Relaxed crystal structures

K3As2Te4 (C2/c), relaxed in r2SCAN:
{"group": "C2/c", "cell": {"a": 16.267, "b": 9.413, "c": 9.539, "beta": 93.23}, "sites": [["K", "4e", 0, 0.0198, 0.25], ["K", "8f", 0.1346, 0.3896, 0.8695], ["As", "8f", 0.2009, 0.1546, 0.5376], ["Te", "8f", 0.0617, 0.2813, 0.51], ["Te", "8f", 0.2128, 0.0366, 0.8418]]}

K3As2Te4 (P21/c), relaxed in r2SCAN:
{"group": "P2_1/n", "cell": {"a": 14.882, "b": 9.641, "c": 9.945, "beta": 82.06}, "sites": [["K", "4e", 0.1623, 0.1953, 0.8372], ["K", "4e", 0.1445, 0.924, 0.4366], ["K", "4e", 0.0486, 0.4662, 0.2448], ["As", "4e", 0.151, 0.7664, 0.0697], ["As", "4e", 0.2786, 0.9056, 0.954], ["Te", "4e", 0.0333, 0.8793, -0.0748], ["Te", "4e", 0.1616, 0.5605, 0.8996], ["Te", "4e", 0.2499, 0.0954, 0.1413], ["Te", "4e", 0.428, 0.7681, 0.9703]]}

InAsTe3 (P21/c), relaxed in r2SCAN:
{"group": "P2_1/c", "cell": {"a": 12.237, "b": 4.236, "c": 15.352, "beta": 117.96}, "sites": [["In", "4e", 0.3333, -0.0107, 0.842], ["As", "4e", 0.2832, 0.022, 0.0911], ["Te", "4e", 0.164, -0.005, 0.6281], ["Te", "4e", 0.1512, 0.041, 0.9001], ["Te", "4e", 0.4877, 0.4917, 0.8585]]}
